Relaxed structures: amorphous SiO2/HfO2 with an oxide layer of 50% Mg and 50% Pm

Each slab has the added oxide between SiO2 below and HfO2 above. Learned potentials melted, quenched and relaxed it. DFT then relaxed only its middle, for up to 12 steps.

A slab (Hf24Mg4O106Pm4Si24), relaxed in r2SCAN:
162
Lattice="10.5 0 0 0 10.5 0 0 0 29" pbc="T T F"
O 4.412 6.795 5.38
O 7.144 5.593 5.481
O 6.762 8.245 5.519
O 9.366 8.758 5.528
O 7.743 0.365 5.714
O 1.712 7.989 5.71
O 1.966 5.513 5.916
Si 6.051 6.814 5.895
O 9.973 4.476 5.962
Si 2.872 6.86 6.101
Si 7.913 9.271 6.109
O 7.751 3.126 6.259
Si 8.308 4.665 6.285
Si 0.274 8.526 6.348
O 5.55 1.588 6.39
Si 7.18 1.645 6.589
Si 0.908 4.649 6.822
O 0.64 10.018 6.839
O 3.124 0.401 6.94
O 1.903 3.441 7.345
Si 4.538 0.977 7.508
O 5.881 6.712 7.507
O 10.245 7.582 7.548
O 8.402 5.485 7.682
O 3.268 7.054 7.678
Si 1.796 0.036 7.81
O 7.734 9.245 7.757
O 4.245 4.676 7.883
O 7.498 1.3 8.167
O 0.429 5.288 8.254
Si 4.544 6.226 8.265
Si 9.655 6.299 8.333
Si 3.195 3.532 8.357
O 5.365 10.351 8.358
O 4.045 2.17 8.465
O 1.057 1.199 8.705
Si 6.973 10.341 8.716
O 2.264 9.379 8.856
O 2.541 4.304 9.599
O 4.382 7.031 9.67
Si 2.935 8.008 9.701
O 9.207 6.805 9.753
O 1.827 6.843 9.987
O 7.191 10.077 10.254
Si 1.016 1.323 10.423
Si 1.797 5.345 10.607
O 10.059 1.713 10.994
O 2.035 2.404 11.112
O 0.254 5.171 11.104
O 3.203 8.601 11.175
O 1.317 10.404 11.155
Si 9.569 6.335 11.267
O 2.641 4.923 11.944
O 8.29 5.661 11.897
Si 7.031 10.358 11.851
O 3.708 0.402 12.05
O 6.206 1.305 12.021
O 10.126 7.649 12.032
Si 2.548 9.796 12.008
Pm 6.845 4.033 12.076
O 4.375 2.943 12.274
Si 2.754 3.324 12.286
O 8.501 0.204 12.409
Si 9.401 1.54 12.511
O 8.639 2.95 12.715
O 6.345 9.23 12.7
Si 4.745 1.392 12.754
O 2.074 9.309 13.498
O 2.208 3.045 13.749
O 6.308 5.002 13.821
Hf 0.302 8.119 13.785
O 10.23 1.43 13.899
O 4.617 1.161 14.323
Pm 10.4 3.852 14.259
O 0.307 6.273 14.396
O 9.424 9.076 14.682
Pm 6.979 8.772 14.808
Mg 3.486 10.049 15.006
O 4.331 5.833 15.236
Si 5.937 5.418 15.313
Mg 9.264 0.505 15.468
O 4.537 8.477 15.455
O 7.337 0.189 15.78
Pm 3.613 2.822 15.781
O 8.925 3.88 15.803
O 6.811 6.711 15.858
Mg 1.03 5.938 16.105
O 1.663 4.087 16.18
O 5.951 4.086 16.244
Si 3.992 7.135 16.194
O 2.736 0.706 16.363
O 2.403 7.196 16.461
O 8.866 1.611 17.336
Hf 7.704 3.509 17.262
O 4.83 6.668 17.573
O 8.303 8.833 17.579
O 0.488 9.171 17.749
Hf 7.274 0.22 17.834
O 6.199 2.002 17.81
O 5.83 9.2 17.845
O 0.262 5.649 17.861
O 7.724 5.47 18.035
Hf 6.991 7.362 18.021
Hf 1.876 0.104 18.122
O 0.98 2.048 18.087
O 3.596 3.292 18.143
Hf 1.659 4.007 18.228
Mg 1.672 7.351 18.39
O 2.92 8.806 18.64
O 2.687 5.651 19.041
O 8.633 3.548 19.14
O 3.502 0.644 19.234
Hf 9.818 1.897 19.276
Hf 4.868 2.128 19.319
Hf 4.57 5.596 19.348
Hf 9.678 8.972 19.294
O 8.573 0.237 19.437
Hf 9.424 5.538 19.377
Hf 4.602 9.317 19.419
O 8.379 7.324 19.57
O 5.616 7.349 19.818
O 0.6 0.232 19.856
O 5.923 0.394 19.86
O 0.49 3.887 19.877
O 5.625 3.957 19.856
O 0.416 7.359 19.884
O 4.56 2.111 21.512
O 9.814 2.109 21.488
O 4.559 5.61 21.51
O 9.812 5.608 21.488
O 4.559 9.109 21.511
O 9.812 9.108 21.488
O 1.842 2.102 21.697
O 7.087 2.112 21.695
O 1.841 5.604 21.694
O 7.086 5.609 21.696
O 1.842 9.105 21.697
O 7.084 9.11 21.698
Hf 0.727 0.354 21.976
Hf 5.972 0.36 21.993
Hf 0.727 3.854 21.973
Hf 5.972 3.859 21.994
Hf 0.727 7.355 21.973
Hf 5.972 7.358 21.993
Hf 3.307 2.103 23.095
Hf 8.564 2.109 23.075
Hf 3.306 5.604 23.092
Hf 8.564 5.608 23.075
Hf 3.307 9.103 23.095
Hf 8.563 9.108 23.075
O 9.855 0.358 23.443
O 9.857 3.855 23.443
O 9.856 7.359 23.442
O 2.159 0.353 23.515
O 4.602 0.357 23.467
O 7.416 0.361 23.51
O 2.159 3.854 23.51
O 4.603 3.857 23.469
O 7.417 3.86 23.511
O 2.159 7.353 23.511
O 4.603 7.355 23.468
O 7.417 7.358 23.509

A slab (Hf24Mg4O106Pm4Si24), relaxed in r2SCAN:
162
Lattice="10.5 0 0 0 10.5 0 0 0 29" pbc="T T F"
O 4.008 6.889 5.418
O 1.86 5.415 5.544
O 0.987 2.714 5.556
O 1.375 8.033 5.601
O 0.278 0.039 5.748
O 5.607 4.732 5.788
O 6.736 7.254 5.802
Si 2.464 6.873 6.014
O 9.162 8.438 5.956
O 5.872 1.86 6.139
Si 5.41 6.345 6.112
Si 0.933 4.253 6.177
O 9.908 4.815 6.283
Si 0.179 8.973 6.255
Si 1.073 1.298 6.407
O 6.916 9.828 6.401
O 2.594 0.757 6.628
Si 6.163 3.413 6.605
O 7.766 3.491 6.624
Si 7.649 8.38 6.593
Si 6.219 0.589 7.136
Si 8.824 4.387 7.423
O 2.664 7.051 7.634
O 1.383 4.031 7.707
O 5.21 6.527 7.71
O 4.829 0.07 7.832
O 0.527 1.597 7.937
O 0.377 8.959 7.853
Si 3.307 0.58 8.083
O 5.564 3.476 8.106
O 8.032 5.595 8.103
O 7.292 1.156 8.248
O 7.77 8.082 8.204
Si 3.836 6.4 8.561
O 3.392 2.081 8.706
Si 0.557 3.048 8.685
O 9.531 3.603 8.664
O 3.46 4.846 8.684
Si 4.21 3.451 8.969
O 2.446 10.055 9.046
Si 7.877 6.798 9.178
Si 1.027 9.294 9.289
Si 7.463 0.914 9.827
O 4.048 7.104 9.982
O 1.153 7.869 9.989
O 1.029 2.992 10.212
O 6.664 6.62 10.232
O 0.192 10.291 10.249
O 9.053 7.212 10.262
O 8.065 9.942 10.388
O 8.748 1.68 10.499
O 4.634 3.403 10.523
O 6.087 1.175 10.575
O 0.438 5.48 10.558
Si 0.101 7.019 10.899
Si 9.42 0.269 11.079
Si 5.257 6.983 11.106
Mg 4.105 9.797 11.296
Si 0.676 4.103 11.366
Si 5.151 2.225 11.516
O 5.601 8.54 11.493
Mg 7.606 8.344 11.571
O 4.016 1.166 11.916
O 9.877 3.705 12.235
O 1.931 4.243 12.332
O 5.001 6.009 12.301
O 0.149 7.503 12.395
O 2.684 9.367 12.398
O 9.33 0.231 12.648
O 6.09 2.773 12.675
Mg 7.587 1.493 13.061
O 7.914 8.595 13.415
Pm 1.998 7.829 13.809
Pm 2.924 0.645 13.935
Si 9.61 3.833 13.861
Si 2.104 4.169 13.976
O 8.852 5.201 14.19
O 8.693 2.571 14.256
O 3.205 3.028 14.253
Pm 5.101 4.771 14.319
O 2.71 5.596 14.427
O 0.61 3.765 14.544
Hf 9.618 9.337 14.534
O 1.089 9.96 14.549
O 6.77 0.359 14.562
O 4.153 9.159 14.689
Hf 6.431 8.736 14.832
O 6.382 6.699 14.909
O 0.017 7.56 15.224
O 6.442 3.395 15.588
O 9.262 0.304 15.724
Hf 8.355 6.377 15.702
Hf 7.645 1.692 15.873
O 8.09 8.429 15.941
Si 3.858 9.42 16.296
O 3.513 0.513 16.513
O 5.392 9.048 16.802
O 2.714 8.438 16.867
O 4.371 4.846 16.976
O 9.887 5.784 17.014
O 7.452 5.351 17.176
Hf 0.749 7.234 17.245
Pm 0.533 0.85 17.304
O 9.078 2.196 17.28
O 0.059 9.057 17.486
O 6.489 1.846 17.587
Hf 6.089 3.89 17.562
O 2.325 2.947 18.082
O 2.139 6.435 18.42
Hf 3.174 4.704 18.534
Hf 3.533 1.385 18.688
O 7.574 7.589 18.678
Hf 6.013 8.792 18.724
O 7.504 10.261 18.741
O 2.18 0.064 18.849
Hf 8.885 5.211 18.793
Hf 9.06 8.943 18.827
Hf 8.137 1.779 18.954
Mg 2.918 8.464 19.05
O 7.427 3.729 19.13
O 9.881 0.365 19.244
O 4.708 3.5 19.209
O 10.106 7.109 19.205
O 10.046 3.74 19.293
O 4.709 7.406 19.265
O 4.886 10.493 19.286
O 3.548 1.868 20.907
O 8.798 1.871 20.895
O 3.548 5.367 20.907
O 8.802 5.373 20.892
O 3.544 8.875 20.907
O 8.798 8.882 20.893
O 0.83 1.872 21.098
O 6.076 1.869 21.101
O 0.83 5.369 21.095
O 6.076 5.372 21.093
O 0.827 8.873 21.1
O 6.074 8.872 21.094
Hf 4.959 0.121 21.39
Hf 10.213 0.124 21.38
Hf 4.963 3.62 21.387
Hf 10.215 3.62 21.378
Hf 4.962 7.121 21.387
Hf 10.217 7.121 21.376
Hf 2.3 1.869 22.493
Hf 7.553 1.87 22.483
Hf 2.299 5.367 22.491
Hf 7.552 5.372 22.477
Hf 2.298 8.87 22.493
Hf 7.551 8.872 22.479
O 8.847 3.622 22.849
O 8.849 7.124 22.846
O 1.152 0.122 22.914
O 3.595 0.12 22.868
O 6.406 0.119 22.912
O 8.847 0.124 22.856
O 1.151 3.621 22.914
O 3.596 3.616 22.863
O 6.407 3.624 22.908
O 1.154 7.118 22.909
O 3.597 7.119 22.863
O 6.408 7.123 22.907

A slab (Hf24Mg4O106Pm4Si24), relaxed in r2SCAN:
162
Lattice="10.5 0 0 0 10.5 0 0 0 29" pbc="T T F"
O 7.545 0.778 5.381
O 10.329 0.141 5.497
O 1.851 8.677 5.609
O 4.796 1.503 5.724
O 2.401 5.958 5.826
O 2.276 0.732 5.875
O 6.737 3.185 5.893
Si 8.825 0.057 6.109
Si 6.364 1.635 6.138
O 4.416 7.71 6.11
O 8.548 8.969 6.104
Si 1.202 10.078 6.202
O 6.147 5.694 6.304
Si 2.773 7.508 6.262
O 2.776 3.269 6.385
Si 3.366 1.736 6.492
O 0.393 4.509 6.841
Si 2.027 4.667 6.794
Si 6.69 4.343 7.005
O 9.346 6.672 7.045
Si 5.548 6.995 7.066
Si 8.456 7.984 7.37
O 8.212 4.478 7.548
O 8.913 0.657 7.641
O 6.854 7.806 7.578
O 6.475 1.238 7.72
Si 9.656 5.201 7.656
O 0.888 9.844 7.792
O 2.497 7.604 7.861
O 3.584 1.217 8.007
O 5.593 3.934 8.147
O 2.55 5.073 8.283
O 4.798 6.534 8.426
Si 7.773 1.135 8.703
O 9.142 8.653 8.674
Si 3.217 6.475 8.772
Si 0.05 9.358 9.095
O 10.115 5.268 9.204
O 8.093 2.51 9.464
Si 3.85 1.226 9.606
Si 5.495 3.643 9.752
O 7.516 10.48 9.823
O 5.209 2.041 9.993
O 0.008 2.701 10.102
O 4.024 4.236 10.069
O 0.627 8.252 10.234
O 10.494 10.492 10.239
O 2.564 1.936 10.323
O 3.993 10.246 10.258
O 3.061 6.611 10.411
O 6.501 4.36 10.732
Si 9.031 2.686 10.786
Si 1.37 2.784 10.934
Si 3.24 5.104 11.112
O 1.759 4.387 11.164
Pm 10.054 5.873 11.332
Si 7.998 10.44 11.36
Si 0.233 9.286 11.54
O 8.543 1.433 11.757
O 9.004 3.872 11.874
Pm 4.471 9.096 11.938
O 9.097 9.368 11.877
O 6.677 10.032 12.27
O 0.927 2.293 12.414
O 1.396 10.148 12.388
Mg 6.185 5.093 12.458
O 4.081 5.274 12.467
O 0.405 7.902 12.617
O 7.963 6.183 12.75
Si 1.366 1.022 13.293
O 1.178 5.648 13.46
O 2.937 1.383 13.604
Mg 8.265 3.183 13.651
Si 1.159 7.204 13.861
Mg 3.014 5.395 14.047
O 4.742 10.048 13.984
O 6.539 4.124 14.126
Si 7.517 6.927 14.086
O 5.904 7.191 14.055
O 2.763 7.573 14.092
O 8.176 8.418 14.23
Hf 7.106 10.215 14.343
O 7.779 1.486 14.538
O 0.445 0.906 14.59
Si 3.912 0.756 14.766
O 0.346 7.37 15.244
O 4.942 1.881 15.309
O 9.487 3.276 15.261
O 4.058 5.155 15.642
O 8.124 6.453 15.57
Pm 4.485 7.987 15.633
O 8.883 10.074 15.661
Hf 5.59 3.733 15.787
O 2.963 0.044 15.874
Hf 9.583 1.417 15.942
Hf 9.257 8.235 16.043
O 6.076 9.777 15.994
Pm 9.563 4.827 16.767
O 1.313 4.775 16.929
O 7.165 3.794 17.136
O 0.505 1.394 17.445
O 0.478 9.008 17.437
O 4.247 3.445 17.459
O 7.751 8.556 17.523
Hf 3.046 5.086 17.643
Hf 1.988 10.475 17.625
O 7.977 1.096 17.682
O 4.564 6.718 17.668
O 4.193 9.45 17.765
Hf 6.426 10.19 17.866
O 9.539 6.646 18.385
Hf 7.494 2.748 18.829
O 5.772 1.258 18.948
O 2.329 6.691 18.851
O 2.608 1.3 18.982
Hf 0.677 7.809 19.044
Mg 0.857 2.632 19.085
Hf 4.027 8.005 19.056
Hf 4.187 2.491 19.165
O 9.368 3.517 19.15
Hf 7.992 7.644 19.193
O 2.564 3.931 19.466
O 6.072 8.78 19.491
O 2.256 9.155 19.498
O 5.902 3.802 19.639
O 9.392 8.915 19.646
O 0.673 2.614 21.204
O 4.174 2.613 21.202
O 7.676 2.615 21.2
O 0.666 7.865 21.197
O 4.175 7.863 21.197
O 7.685 7.865 21.197
O 0.671 5.139 21.393
O 4.172 5.138 21.394
O 7.673 5.141 21.389
O 0.673 10.392 21.391
O 4.174 10.389 21.393
O 7.676 10.392 21.388
Hf 2.42 4.024 21.687
Hf 5.924 4.025 21.684
Hf 9.421 4.022 21.685
Hf 2.421 9.278 21.68
Hf 5.926 9.276 21.679
Hf 9.424 9.273 21.682
Hf 0.673 1.358 22.787
Hf 4.174 1.36 22.784
Hf 7.676 1.358 22.782
Hf 0.67 6.612 22.781
Hf 4.173 6.611 22.78
Hf 7.675 6.611 22.78
O 2.42 7.904 23.148
O 5.926 7.903 23.149
O 2.423 0.212 23.208
O 5.925 0.211 23.207
O 9.424 0.208 23.209
O 2.424 2.653 23.16
O 5.925 2.653 23.155
O 9.419 2.651 23.158
O 2.422 5.464 23.209
O 5.924 5.463 23.207
O 9.421 5.459 23.209
O 9.424 7.902 23.16

A slab (Hf24Mg4O106Pm4Si24), relaxed in r2SCAN:
162
Lattice="10.5 0 0 0 10.5 0 0 0 28" pbc="T T F"
O 6.318 6.711 5.145
O 3.939 5.173 5.168
O 8.316 8.392 5.323
O 1.421 1.264 5.399
O 9.181 1.003 5.465
O 1.202 4.577 5.463
O 3.978 0.631 5.599
O 5.67 9.144 5.631
O 0.269 9.429 5.599
O 8.992 4.563 5.661
O 10.44 6.802 5.671
O 6.534 1.057 5.823
Si 5.37 5.598 5.836
Si 6.825 8.054 5.906
Si 0.126 0.5 5.982
O 6.305 4.277 5.993
Si 9.786 8.22 6.029
Si 2.709 4.539 6.055
Si 10.389 5.257 6.144
Si 5.329 0.082 6.274
Si 2.78 1.459 6.268
O 3.137 3.019 6.352
Si 7.97 1.132 6.546
Si 7.769 4.099 6.651
O 8.038 2.604 7.181
O 4.993 6.322 7.237
O 2.613 5.385 7.439
O 7.034 8.044 7.535
O 0.086 0.824 7.594
O 9.595 8.329 7.645
O 8.042 10.459 7.658
O 2.591 0.856 7.769
O 10.423 5.112 7.778
O 5.168 0.045 7.897
O 7.86 4.992 8.001
Si 8.206 8.943 8.223
Si 3.793 6.082 8.28
O 3.201 7.658 8.506
Si 1.27 0.757 8.695
Si 9.235 4.966 8.87
O 1.311 9.609 9.065
Si 5.085 10.294 9.464
O 4.2 5.318 9.573
Si 2.58 8.708 9.556
O 9.352 3.699 9.846
O 9.043 6.247 9.847
O 8.42 8.903 9.807
O 5.849 8.969 10.032
O 3.586 10.002 10.001
O 5.722 1.078 10.22
O 1.294 1.519 10.161
Si 8.739 7.549 10.696
O 6.95 4.258 11.048
O 2.561 7.934 10.976
Si 8.329 3.501 11.117
Mg 5.124 4.835 11.085
O 8.155 1.843 11.183
Si 6.67 1.253 11.527
O 10.03 7.96 11.492
Si 6.288 8.806 11.593
O 7.372 7.567 11.668
Si 1.601 1.067 11.77
O 1.3 9.985 11.878
O 7.125 10.203 11.968
Mg 3.259 9.498 12.215
Pm 9.517 10.167 12.343
O 3.075 1.209 12.438
O 9.207 3.897 12.423
O 3.859 5.336 12.505
Pm 1.392 7.209 12.639
O 5.07 8.801 12.617
O 5.979 2.109 12.651
O 0.402 1.618 12.776
O 9.836 6.107 13.575
Si 9.408 4.55 13.867
O 10.165 8.713 13.857
Si 4.002 5.522 14.073
O 2.688 8.469 14.119
Pm 4.506 1.886 14.197
O 5.057 6.679 14.525
O 8.808 0.639 14.56
O 0.146 3.817 14.608
Si 9.634 7.42 14.593
Mg 4.981 8.697 14.726
Hf 10.42 1.842 14.792
O 4.427 4.123 14.84
O 8.06 4.41 14.769
O 2.564 5.867 14.823
Mg 6.772 5.888 14.774
O 5.727 0.093 14.857
O 8.088 7.337 15.016
O 1.622 1.444 15.691
O 0.228 7.197 15.737
Hf 7.299 0.21 16.032
Hf 2.167 7.674 15.967
O 6.716 2.231 16.428
O 6.377 8.684 16.449
Pm 2.682 4.086 16.537
O 9.409 2.387 16.571
O 3.785 9.102 16.587
O 3.944 1.961 16.701
O 6.598 5.665 16.715
O 8.821 9.32 16.877
Hf 7.914 3.896 16.954
O 9.125 5.612 16.991
O 1.288 9.213 16.967
Hf 2.665 0.307 17.119
Hf 7.977 7.435 17.141
O 1.859 6.184 17.434
O 6.395 0.29 17.98
Hf 5.413 2.081 18.11
O 1.093 3.762 18.055
Hf 5.261 9.008 18.162
Hf 10.375 2.197 18.336
Hf 0.139 5.585 18.261
Hf 10.275 9.453 18.25
O 1.202 0.676 18.421
Hf 5.43 5.668 18.399
O 6.543 3.811 18.465
O 4.026 4.134 18.477
O 3.97 0.323 18.726
O 4.133 7.303 18.687
O 6.683 7.434 18.669
O 9.573 7.502 18.669
O 9.173 0.543 18.807
O 9.159 3.869 18.773
O 5.186 2.177 20.395
O 10.435 2.176 20.393
O 5.186 5.682 20.395
O 10.436 5.685 20.391
O 5.186 9.183 20.395
O 10.437 9.183 20.392
O 2.658 2.186 20.589
O 7.908 2.187 20.588
O 2.659 5.685 20.59
O 7.907 5.686 20.587
O 2.658 9.185 20.588
O 7.91 9.184 20.588
Hf 3.774 0.435 20.878
Hf 9.024 0.436 20.876
Hf 3.773 3.936 20.881
Hf 9.021 3.937 20.878
Hf 3.773 7.437 20.878
Hf 9.024 7.436 20.876
Hf 1.188 2.183 21.977
Hf 6.438 2.183 21.979
Hf 1.187 5.685 21.977
Hf 6.438 5.685 21.979
Hf 1.188 9.184 21.977
Hf 6.44 9.184 21.978
O 10.394 0.435 22.349
O 10.395 3.937 22.347
O 10.394 7.437 22.349
O 2.335 0.435 22.402
O 5.146 0.436 22.351
O 7.586 0.434 22.401
O 2.336 3.935 22.405
O 5.145 3.935 22.353
O 7.586 3.936 22.405
O 2.336 7.434 22.403
O 5.145 7.439 22.351
O 7.587 7.433 22.403

A slab (Hf24Mg4O106Pm4Si24), relaxed in r2SCAN:
162
Lattice="10.5 0 0 0 10.5 0 0 0 29" pbc="T T F"
O 1.486 5.811 5.259
O 2.027 2.975 5.515
O 1.448 0.438 5.553
O 0.643 8.482 5.616
O 9.312 0.175 5.934
O 3.98 1.221 5.931
O 10.128 4.132 6.012
Si 1.259 4.335 5.973
O 6.756 0.891 6.096
Si 2.407 1.551 6.249
Si 1.515 7.2 6.169
O 5.111 9.277 6.177
Si 0.287 9.986 6.175
O 3.102 7.544 6.382
Si 5.26 0.381 6.501
Si 8.188 0.898 6.908
Si 4.492 8.036 7.06
O 8.543 2.497 7.235
O 7.865 5.227 7.189
Si 9.067 4.085 7.268
O 5.612 6.841 7.256
O 1.867 4.511 7.476
O 0.76 6.857 7.575
O 0.387 9.993 7.798
O 2.063 1.444 7.879
O 5.217 0.581 8.102
Si 6.961 6.324 8.054
O 8.077 10.421 8.253
Si 0.943 5.465 8.396
O 10.018 4.666 8.519
O 7.754 7.709 8.487
O 4.125 8.691 8.517
Si 0.948 0.635 8.8
O 10.216 1.635 9.237
Si 4.861 9.972 9.21
Si 7.831 9.154 9.287
O 6.708 5.522 9.444
O 1.615 5.252 9.855
O 6.264 9.458 9.912
O 1.647 0.196 10.178
O 8.27 3.456 10.168
O 4.159 0.305 10.44
O 8.926 9.027 10.408
Si 9.524 2.443 10.483
O 2.612 2.679 10.517
Si 7.804 4.999 10.565
Si 2.754 1.107 10.949
Si 1.64 3.976 10.897
O 8.933 6.025 10.946
O 0.183 3.342 11.141
Mg 10.046 7.607 11.065
O 8.988 1.367 11.576
O 1.407 7.691 11.623
O 6.75 4.821 11.868
O 2.104 4.615 12.268
O 2.926 0.883 12.516
Pm 5.234 0.235 12.687
O 5.585 2.434 12.658
Si 6.595 3.613 12.99
Mg 5.68 6.565 12.999
Si 2.213 7.614 12.985
Si 8.662 1.404 13.164
O 3.843 7.293 13.15
O 7.988 2.898 13.437
O 7.525 0.194 13.458
Si 1.671 4.875 13.813
O 1.377 6.489 13.95
O 6.397 8.34 13.878
O 1.929 8.945 13.908
O 9.886 1.16 14.139
O 6.094 4.778 14.138
Mg 2.478 0.272 14.328
O 0.51 3.995 14.416
O 3.165 4.59 14.485
Si 7.457 9.401 14.593
O 4.345 10.069 14.723
O 8.883 8.788 14.907
O 3.87 1.956 15.132
Si 3.471 3.47 15.584
Pm 0.536 8.481 15.584
Pm 4.528 7.985 15.738
Si 6.186 4.693 15.786
Pm 10.472 2.386 15.865
O 6.698 10.148 15.877
O 1.453 0.132 16.068
O 7.341 3.665 16.184
O 4.813 4.012 16.349
Hf 4.844 0.664 16.401
O 2.129 3.3 16.446
O 6.283 6.197 16.395
O 2.555 7.248 16.469
O 3.881 9.625 17.437
O 6.174 1.41 17.84
O 8.902 1.807 17.755
O 3.545 1.619 17.938
O 6.011 8.483 17.867
O 8.678 8.502 17.915
O 0.706 5.067 17.969
O 0.982 8.621 17.963
O 0.927 1.729 18.091
Hf 7.453 3.124 18.125
O 8.296 5.097 18.13
Hf 1.983 10.482 18.113
O 3.281 5.096 18.213
Hf 7.351 6.97 18.19
Mg 7.337 10.158 18.17
Hf 1.943 6.695 18.275
Hf 2.004 3.439 18.477
O 5.79 3.481 19.318
Hf 4.71 8.758 19.438
Hf 4.781 1.557 19.541
Hf 9.925 1.582 19.548
Hf 9.812 5.129 19.525
O 5.826 6.654 19.505
Hf 9.934 8.664 19.507
Hf 4.638 5.094 19.624
O 0.456 6.859 19.739
O 0.592 10.376 19.683
O 3.271 7.09 19.84
O 5.831 10.335 19.792
O 0.5 3.425 19.872
O 3.279 10.338 19.889
O 8.57 10.412 19.893
O 3.333 3.275 20.038
O 8.47 3.269 19.956
O 8.462 6.924 19.978
O 4.4 1.625 21.634
O 9.647 1.634 21.622
O 4.404 5.127 21.631
O 9.649 5.131 21.625
O 4.404 8.619 21.637
O 9.652 8.628 21.626
O 1.873 1.62 21.818
O 7.12 1.635 21.826
O 1.874 5.119 21.82
O 7.122 5.136 21.831
O 1.878 8.618 21.825
O 7.122 8.631 21.829
Hf 2.99 3.371 22.111
Hf 8.235 3.384 22.11
Hf 2.992 6.868 22.115
Hf 8.237 6.883 22.115
Hf 2.99 10.371 22.116
Hf 8.235 10.383 22.109
Hf 0.4 1.622 23.206
Hf 5.652 1.629 23.219
Hf 0.401 5.12 23.209
Hf 5.651 5.13 23.221
Hf 0.402 8.62 23.21
Hf 5.653 8.627 23.224
O 1.549 3.368 23.633
O 4.357 3.379 23.588
O 6.8 3.381 23.641
O 9.608 3.379 23.582
O 1.546 6.867 23.634
O 4.354 6.871 23.597
O 6.799 6.883 23.647
O 9.606 6.878 23.588
O 1.545 10.37 23.633
O 4.354 10.377 23.595
O 6.797 10.381 23.639
O 9.604 10.383 23.58

A slab (Hf24Mg4O106Pm4Si24), relaxed in r2SCAN:
162
Lattice="10.5 0 0 0 10.5 0 0 0 29" pbc="T T F"
O 3.78 10.468 5.31
O 1.109 0.936 5.389
O 9.047 0.356 5.599
O 6.567 9.819 5.569
O 8.426 7.992 5.727
Si 2.573 0.771 6.069
Si 8.095 9.594 6.101
Si 10.237 1.318 6.224
O 10.096 2.97 6.234
O 6.473 6.124 6.226
Si 5.128 10.182 6.234
O 3.135 2.263 6.408
O 8.878 5.301 6.473
Si 7.968 6.648 6.583
O 5.051 3.951 6.753
O 5.435 1.147 6.916
O 4.681 8.892 7.119
Si 4.541 2.48 7.204
Si 9.962 4.317 7.196
Si 5.628 5.337 7.376
O 0.673 5.413 7.475
O 2.347 10.496 7.505
O 8.275 9.634 7.714
O 10.433 0.871 7.778
O 2.32 7.533 7.894
O 4.578 6.407 7.984
Si 3.906 7.888 8.133
O 7.896 7.128 8.152
Si 0.96 6.769 8.369
O 10.276 7.886 8.357
Si 1.273 0.52 8.609
O 9.624 3.639 8.643
O 6.603 4.826 8.575
Si 8.754 8.41 8.665
O 4.354 2.448 8.81
O 1.861 1.817 9.394
O 4.053 8.51 9.557
Si 3.136 2.695 9.833
O 2.61 4.224 9.876
O 1.145 6.345 9.938
O 1.021 9.975 9.863
Si 9.425 3.528 10.23
Si 6.744 5.104 10.156
O 8.293 8.765 10.157
O 9.268 2.013 10.718
O 8.113 4.392 10.718
O 6.805 6.631 10.663
Si 1.518 5.023 10.77
O 5.498 4.396 10.876
O 0.187 4.151 11.018
O 3.794 2.385 11.289
Si 7.316 8.068 11.252
Mg 4.131 8.331 11.338
Si 1.015 9.747 11.483
O 6.025 8.889 11.809
Si 5.023 3.264 11.923
O 0.227 8.375 11.861
O 2.587 9.594 12.09
Si 9.363 1.286 12.205
O 0.342 0.504 12.264
O 2.128 5.293 12.261
O 8.193 0.255 12.432
Mg 6.315 0.435 12.377
O 6.285 2.429 12.354
O 4.364 6.739 12.401
O 8.184 7.786 12.58
Si 9.757 7.722 13.028
Si 3.51 5.586 13.072
O 4.411 4.18 13.157
O 9.964 6.163 13.337
O 9.485 2.399 13.398
O 4.673 0.23 13.471
Pm 7.903 4.18 13.527
Si 3.24 9.954 13.625
Mg 5.659 7.683 13.69
O 3.671 8.492 14.268
O 10.002 8.735 14.321
O 2.295 0.215 14.636
O 6.406 6.043 14.583
O 3.198 5.79 14.657
O 6.56 3.243 15.02
Pm 0.605 4.92 14.955
Mg 5.122 4.6 15.14
Pm 0.313 1.102 15.188
O 6.381 8.688 15.229
O 1.692 2.885 15.303
O 8.995 4.257 15.476
O 1.04 7.097 15.659
Pm 5.286 0.065 15.794
Si 10.243 8.099 15.828
Hf 3.069 7.496 16.038
O 8.892 7.293 16.207
Hf 6.896 7.058 16.34
Hf 7.678 3.279 16.681
O 4.285 3.987 16.738
O 9.2 1.784 16.753
O 0.309 9.265 16.816
O 4.666 6.67 16.938
O 3.901 9.21 16.855
O 6.365 1.559 17.099
Hf 2.551 3.13 17.107
O 1.062 4.629 17.192
O 6.746 5.09 17.36
O 1.121 1.658 17.829
O 2.384 7.471 18.044
O 6.408 8.357 17.961
O 3.665 1.673 18.184
Hf 4.931 5.007 18.449
Hf 9.585 1.679 18.699
O 9.218 8.386 18.729
Hf 4.289 8.474 18.691
O 7.931 2.868 18.756
Hf 0.754 8.594 18.835
O 2.956 4.364 18.909
Hf 6.25 1.627 19.067
Hf 1.115 5.022 19.135
O 8.007 0.377 19.189
O 2.658 9.664 19.257
Hf 2.241 1.03 19.369
Hf 7.583 8.989 19.405
O 0.225 0.026 19.615
O 0.085 3.33 19.631
O 5.39 3.376 19.61
O 4.907 6.746 19.612
O 5.395 10.194 19.602
O 0.339 6.773 19.658
O 1.376 1.569 21.283
O 6.629 1.569 21.289
O 1.38 5.065 21.282
O 6.629 5.071 21.29
O 1.379 8.566 21.283
O 6.632 8.566 21.288
O 4.104 1.572 21.485
O 9.35 1.57 21.477
O 4.102 5.073 21.484
O 9.352 5.073 21.476
O 4.101 8.573 21.485
O 9.354 8.57 21.477
Hf 5.218 3.323 21.774
Hf 10.466 3.321 21.763
Hf 5.216 6.824 21.776
Hf 10.468 6.821 21.764
Hf 5.218 10.322 21.776
Hf 10.467 10.322 21.765
Hf 2.631 1.571 22.869
Hf 7.883 1.569 22.871
Hf 2.63 5.069 22.87
Hf 7.885 5.071 22.871
Hf 2.628 8.57 22.871
Hf 7.886 8.568 22.871
O 1.337 3.321 23.238
O 6.59 3.323 23.246
O 1.336 6.821 23.238
O 6.59 6.825 23.245
O 1.337 10.32 23.238
O 6.591 10.32 23.246
O 3.778 3.321 23.297
O 9.031 3.321 23.29
O 3.776 6.821 23.299
O 9.033 6.819 23.294
O 3.777 10.322 23.3
O 9.033 10.32 23.293
